Relaxed structures from a DFT study of a Si dangling bond (backed by two N and one O) near the interface of Si4O5N2 on Si(001)

They can include metastable forms and reference structures, such as a clean host or a free molecule. Learned potentials proposed many of the starting structures, and made any amorphous part.

A reaction's end (H8N22O54Si154), relaxed in HSE06:
238
Lattice="11.5491 0 0 0 11.5491 0 -0.5436 -0.5228 28.8671" pbc="T T T"
O 10.912 7.283 0.157
O 0.39 11.347 0.328
O 3.299 11.314 0.345
Si 10.298 11.412 0.527
Si 9.3 3.827 0.571
O 5.147 6.027 0.611
Si 4.939 11.243 0.637
Si 2.196 3.56 0.659
Si 4.569 7.535 0.677
Si 5.179 3.288 0.827
Si 9.473 7.44 0.998
Si 2.271 7.58 1.042
Si 1.843 11.347 1.138
Si 9.565 1.785 1.83
O 5.552 8.07 1.859
Si 5.464 5.234 2.049
Si 1.797 5.517 2.042
Si 9.554 9.569 1.973
Si 5.479 1.459 2.135
Si 1.843 1.828 2.24
Si 9.381 5.509 2.226
Si 5.531 9.66 2.302
Si 1.815 9.419 2.396
Si 7.58 1.717 3.267
Si 11.358 1.858 3.421
Si 7.392 5.597 3.42
Si 11.401 5.552 3.435
Si 7.617 9.646 3.398
Si 3.648 5.558 3.521
Si 11.336 9.45 3.528
Si 3.699 1.722 3.639
Si 3.687 9.564 3.753
Si 7.496 3.644 4.739
Si 7.498 7.603 4.708
Si 7.582 -0.069 4.822
Si 11.354 7.491 4.82
Si 11.363 11.446 4.789
Si 3.701 3.682 4.924
Si 11.378 3.7 4.869
Si 3.697 7.511 4.884
Si 3.641 11.447 5.06
Si 9.405 7.528 6.141
Si 9.476 -0.106 6.195
Si 1.746 3.681 6.242
Si 5.646 3.669 6.222
Si 9.412 3.697 6.167
Si 1.733 7.53 6.193
Si 5.641 7.553 6.189
Si 5.659 11.424 6.225
Si 1.665 11.434 6.258
Si 9.417 5.626 7.543
Si 1.708 9.473 7.537
Si 9.444 9.477 7.509
Si 1.722 1.779 7.616
Si 5.627 1.764 7.597
Si 9.454 1.791 7.574
Si 1.744 5.626 7.582
Si 5.649 5.625 7.555
Si 5.618 9.48 7.553
Si 3.679 1.752 8.921
Si 7.537 1.758 8.946
Si 3.698 5.634 8.917
Si 11.353 5.631 8.927
Si 3.648 9.496 8.869
Si 7.539 9.49 8.909
Si 11.356 9.486 8.903
Si 11.364 1.78 8.96
Si 7.533 5.63 8.951
Si -0.175 -0.161 10.311
Si 3.659 -0.168 10.283
Si 7.525 -0.16 10.32
Si -0.175 3.697 10.293
Si 3.685 3.678 10.258
Si 7.522 3.682 10.275
Si -0.174 7.589 10.27
Si 3.66 7.599 10.251
Si 7.533 7.585 10.279
Si 9.438 3.647 11.614
Si 1.772 3.662 11.632
Si 5.598 3.685 11.624
Si 9.464 7.611 11.626
Si 5.583 7.665 11.604
Si 1.763 -0.169 11.685
Si 5.566 -0.159 11.659
Si 9.457 -0.153 11.681
Si 1.747 7.564 11.65
Si 9.484 5.618 12.835
Si 5.537 5.698 12.835
Si 5.564 1.76 13.011
Si 1.757 5.592 12.956
Si 1.746 1.76 13.054
Si 9.444 1.765 13.051
Si 1.802 9.465 13.077
Si 5.616 9.526 13.108
Si 9.448 9.497 13.073
Si 7.515 5.78 14.027
Si -0.211 5.445 14.242
Si 3.698 5.676 14.297
Si -0.183 1.717 14.435
Si 7.481 1.728 14.375
Si 3.675 1.815 14.429
Si -0.153 9.425 14.397
Si 3.712 9.46 14.522
Si 7.555 9.63 14.511
Si 7.331 3.866 15.272
Si -0.124 7.367 15.525
Si 7.53 7.547 15.576
Si 3.615 3.813 15.732
Si -0.188 -0.227 15.803
Si 3.73 -0.097 15.808
Si -0.263 3.623 15.825
Si 3.74 7.47 15.861
Si 7.617 -0.008 16.052
Si 9.066 3.867 16.738
Si 5.626 4.449 16.784
Si 9.482 7.081 16.766
Si 5.786 6.798 16.94
Si 1.692 6.878 16.916
Si 1.744 0.194 17.014
H 1.727 1.693 17.004
Si 1.708 4.374 17.051
Si 5.571 -0.033 17.305
N 9.286 5.431 17.411
Si 9.677 -0.032 17.473
O 8.295 2.758 17.753
O 1.392 7.841 18.22
O 5.356 10.124 18.206
O 6.04 3.951 18.328
N 5.64 1.353 18.415
N 9.752 7.64 18.401
O 9.464 10.237 18.446
O 10.236 1.118 18.537
O 1.99 3.707 18.532
O 6.292 6.979 18.495
Si 6.898 2.598 18.587
Si 9.69 6.018 18.944
Si 1.842 -0.042 19.35
Si 9.381 8.945 19.411
O 11.122 5.466 19.458
Si 4.425 9.953 19.549
N 3.556 -0.092 19.603
O 3.418 8.679 19.563
Si 1.812 8.382 19.676
Si 4.535 1.331 19.78
N 1.043 1.498 19.939
Si 7.137 7.071 19.879
Si 10.869 1.322 20.036
Si 1.924 3.05 20.016
N 7.797 8.673 20.013
N 1.189 9.998 20.039
O 7.41 2.306 20.084
N 8.481 5.935 20.125
N 3.479 2.527 20.567
O 1.353 7.118 20.671
O 10.377 9.034 20.741
O 7.559 -0.304 20.823
Si 0.441 5.721 20.808
O 5.41 9.718 20.806
O 10.618 -0.007 20.907
O 10.15 2.487 20.913
O 1.324 4.318 20.938
H 6.136 6.847 20.925
Si 7.011 9.745 21.072
Si 7.044 1.187 21.219
Si -0.094 10.193 21.171
N 5.367 1.165 21.32
Si 9.013 5.655 21.731
N 10.748 5.888 22.027
H 2.91 0.515 22.081
Si 3.886 1.606 22.065
O 8.639 4.161 22.216
Si 9.242 2.67 22.268
O 7.973 1.669 22.446
O 8.083 6.691 22.559
O 7.301 9.262 22.603
O 0.547 10.364 22.662
H 1.043 2.727 23.011
Si 7.214 7.812 23.32
H 1.647 2.71 23.446
O 5.628 7.429 23.374
O 3.998 2.015 23.641
O 10.136 2.427 23.581
H 1.233 4.752 23.742
Si 10.951 6.185 23.718
O 10.779 7.766 24.072
Si 1.002 10.885 24.156
H 7.073 4.378 24.343
N 0.85 5.492 24.312
O 2.5 -0.05 24.362
O 9.637 5.551 24.448
O 3.225 8.082 24.351
O 0.024 0.526 24.622
Si 4.705 7.508 24.7
Si 3.593 1.029 24.911
N 7.818 7.75 24.922
Si 10.472 1.651 24.954
N 0.88 9.48 25.124
N 7.111 4.952 25.172
Si 8.378 6.093 25.314
O 4.902 0.239 25.434
O 4.609 6.024 25.381
Si 10.905 8.757 25.354
O 9.783 9.906 25.473
O 9.202 0.911 25.631
Si 2.194 8.494 25.553
N 5.369 8.613 25.838
O 11.006 2.764 25.984
Si 1.341 5.55 25.966
Si 7.049 8.828 26.045
N 7.265 10.548 26.047
O 3.048 1.96 26.116
Si 5.739 5.143 26.174
O 1.812 7.071 26.231
Si 8.893 11.009 26.275
O 2.468 4.463 26.381
Si 5.918 -0.093 26.669
O 10.897 7.899 26.717
O 2.953 9.37 26.665
N 5.098 3.676 26.801
N 8.871 6.162 26.936
Si 3.402 3.292 27.007
N -0.002 5.243 27.006
Si 4.444 9.094 27.189
O 6.459 1.293 27.309
Si -0.403 3.604 27.35
O 6.301 6.025 27.426
Si 10.459 6.503 27.422
O 7.45 8.374 27.557
Si 6.066 2.748 27.936
Si 7.632 6.792 27.945
N 5.089 10.529 27.898
O 9.214 11.008 27.866
O 0.707 2.835 28.221
O 4.363 7.892 28.247
O 9.872 3.582 28.308
O 7.421 3.418 28.502
H 1.211 7.288 28.551
N 3.182 2.993 28.722

A reaction's end (H8N22O54Si154), relaxed in HSE06:
238
Lattice="11.5491 0 0 0 11.5491 0 -0.5436 -0.5228 28.8671" pbc="T T T"
O 10.911 7.282 0.16
O 3.294 11.314 0.33
O 0.385 11.351 0.317
Si 10.293 11.417 0.514
Si 2.209 3.549 0.645
Si 9.289 3.827 0.565
O 5.137 6.028 0.597
Si 4.937 11.25 0.609
Si 4.567 7.539 0.664
Si 5.178 3.28 0.796
Si 9.469 7.441 0.997
Si 2.27 7.58 1.033
Si 1.839 11.347 1.126
Si 9.564 1.786 1.825
O 5.554 8.073 1.843
Si 5.456 5.227 2.03
Si 1.803 5.512 2.03
Si 9.553 9.572 1.966
Si 5.479 1.46 2.119
Si 1.847 1.825 2.234
Si 9.371 5.507 2.222
Si 5.532 9.665 2.28
Si 1.813 9.42 2.387
Si 7.578 1.716 3.26
Si 11.359 1.858 3.415
Si 11.401 5.548 3.423
Si 7.382 5.594 3.413
Si 7.614 9.647 3.389
Si 3.65 5.556 3.514
Si 11.335 9.45 3.521
Si 3.703 1.72 3.632
Si 3.69 9.565 3.738
Si 7.493 3.643 4.735
Si 7.494 7.602 4.702
Si 7.581 -0.07 4.817
Si 11.354 7.488 4.811
Si 11.363 11.446 4.784
Si 3.702 3.681 4.92
Si 11.378 3.7 4.864
Si 3.699 7.512 4.876
Si 3.644 11.445 5.054
Si 9.405 7.526 6.135
Si 9.476 -0.107 6.192
Si 1.747 3.681 6.24
Si 5.645 3.668 6.222
Si 9.412 3.697 6.165
Si 1.734 7.53 6.186
Si 5.641 7.553 6.188
Si 5.66 11.423 6.224
Si 1.667 11.433 6.253
Si 9.418 5.626 7.544
Si 1.708 9.473 7.534
Si 9.444 9.475 7.508
Si 1.723 1.778 7.614
Si 5.628 1.763 7.598
Si 9.454 1.79 7.573
Si 1.746 5.627 7.582
Si 5.65 5.625 7.557
Si 5.62 9.479 7.555
Si 3.679 1.751 8.922
Si 7.539 1.757 8.948
Si 3.699 5.634 8.919
Si 11.354 5.631 8.931
Si 3.648 9.496 8.869
Si 7.541 9.489 8.912
Si 11.357 9.485 8.903
Si 11.364 1.778 8.962
Si 7.536 5.63 8.956
Si -0.173 -0.163 10.316
Si 3.66 -0.17 10.286
Si 7.528 -0.162 10.326
Si -0.173 3.694 10.298
Si 3.686 3.676 10.26
Si 7.526 3.68 10.281
Si -0.172 7.59 10.276
Si 3.66 7.6 10.254
Si 7.536 7.585 10.286
Si 9.441 3.642 11.626
Si 1.775 3.659 11.638
Si 5.599 3.683 11.628
Si 9.467 7.615 11.637
Si 5.582 7.668 11.609
Si 1.765 -0.171 11.692
Si 5.566 -0.16 11.665
Si 9.459 -0.155 11.691
Si 1.75 7.565 11.659
Si 9.486 5.618 12.842
Si 5.533 5.698 12.835
Si 5.566 1.759 13.019
Si 1.759 5.59 12.961
Si 1.753 1.756 13.063
Si 9.449 1.758 13.069
Si 1.807 9.466 13.091
Si 5.618 9.527 13.119
Si 9.451 9.502 13.093
Si 7.511 5.783 14.023
Si -0.208 5.444 14.25
Si 3.699 5.672 14.306
Si 7.479 1.723 14.39
Si 3.68 1.812 14.443
Si -0.146 9.428 14.417
Si -0.171 1.711 14.451
Si 3.718 9.463 14.539
Si 7.553 9.636 14.533
Si 7.326 3.871 15.267
Si -0.122 7.364 15.537
Si 7.524 7.542 15.579
Si 3.615 3.81 15.747
Si -0.159 -0.226 15.835
Si 3.75 -0.094 15.835
Si -0.26 3.623 15.834
Si 3.74 7.466 15.869
Si 7.611 -0.001 16.088
Si 9.06 3.859 16.731
Si 5.63 4.437 16.796
Si 9.476 7.07 16.765
Si 5.783 6.787 16.946
Si 1.694 6.878 16.931
H 1.75 1.698 17.038
Si 1.777 0.199 17.057
Si 1.708 4.374 17.069
Si 5.561 -0.028 17.376
N 9.283 5.42 17.419
Si 9.69 -0.014 17.485
O 8.272 2.72 17.701
O 1.408 7.845 18.235
O 6.049 3.924 18.334
O 5.302 10.128 18.263
N 9.742 7.641 18.399
O 10.27 1.139 18.54
N 5.624 1.323 18.521
O 6.285 6.97 18.502
O 9.463 10.253 18.455
Si 6.903 2.567 18.593
O 1.982 3.715 18.555
Si 9.689 6.018 18.947
Si 1.865 -0.035 19.405
Si 9.367 8.949 19.403
O 11.123 5.474 19.466
O 3.409 8.676 19.629
Si 4.414 9.947 19.631
Si 1.801 8.389 19.698
N 3.553 -0.103 19.785
Si 4.526 1.309 19.933
Si 7.133 7.069 19.883
Si 10.907 1.346 20.037
N 1.084 1.509 19.971
O 7.541 2.298 20.049
Si 1.946 3.075 20.049
N 7.785 8.676 20.008
N 1.171 10.003 20.044
N 8.479 5.937 20.129
N 3.51 2.593 20.597
O 1.336 7.132 20.691
O 10.351 9.044 20.738
O 7.545 -0.305 20.814
Si 0.437 5.732 20.82
O 10.615 0.017 20.897
O 10.23 2.532 20.918
H 6.135 6.845 20.932
O 5.417 9.713 20.871
O 1.341 4.345 20.96
Si 7.021 9.741 21.091
Si 7.146 1.215 21.201
Si -0.121 10.201 21.162
N 5.48 1.358 21.387
Si 9.013 5.656 21.732
N 10.743 5.891 22.032
Si 4.449 2.538 22.101
O 8.654 4.157 22.216
Si 9.318 2.692 22.27
O 8.088 1.648 22.431
H 5.03 3.856 22.405
O 8.079 6.683 22.563
O 7.343 9.264 22.614
O 0.498 10.355 22.657
H 0.966 2.724 23.036
H 1.657 2.648 23.299
Si 7.225 7.813 23.324
O 5.636 7.441 23.363
O 3.879 1.986 23.522
O 10.198 2.46 23.592
Si 10.946 6.18 23.722
H 1.159 4.676 23.768
O 10.779 7.757 24.082
Si 0.994 10.875 24.133
O 2.503 -0.077 24.248
H 7.082 4.38 24.339
N 0.844 5.474 24.303
O 3.225 8.078 24.331
O 9.633 5.543 24.45
O 0.041 0.524 24.637
Si 4.706 7.511 24.685
Si 3.582 1.014 24.802
N 7.819 7.746 24.926
Si 10.491 1.651 24.959
N 0.879 9.476 25.111
N 7.111 4.951 25.17
Si 8.378 6.091 25.317
O 4.903 0.245 25.35
O 4.611 6.026 25.364
Si 10.905 8.756 25.357
Si 2.191 8.485 25.532
O 9.782 9.905 25.473
O 9.204 0.912 25.605
N 5.366 8.616 25.825
O 3.058 1.942 26.035
O 11.005 2.758 26.002
Si 1.337 5.537 25.955
Si 7.046 8.829 26.04
N 7.26 10.549 26.023
Si 5.735 5.144 26.164
O 1.809 7.06 26.206
Si 8.887 11.014 26.26
O 2.458 4.441 26.358
Si 5.897 -0.087 26.611
O 2.945 9.361 26.647
O 10.901 7.903 26.724
N 5.091 3.672 26.773
N 8.872 6.165 26.938
Si 3.398 3.259 26.959
N 0.001 5.243 27.009
Si 4.437 9.097 27.172
O 6.443 1.296 27.253
Si -0.405 3.608 27.36
O 6.299 6.023 27.419
Si 10.462 6.505 27.425
O 7.441 8.377 27.553
Si 6.063 2.742 27.905
Si 7.628 6.795 27.942
N 5.071 10.547 27.858
O 9.205 11.021 27.854
O 0.696 2.825 28.228
O 4.364 7.9 28.236
O 9.871 3.601 28.318
O 7.422 3.4 28.476
H 1.21 7.286 28.542
N 3.181 2.962 28.681
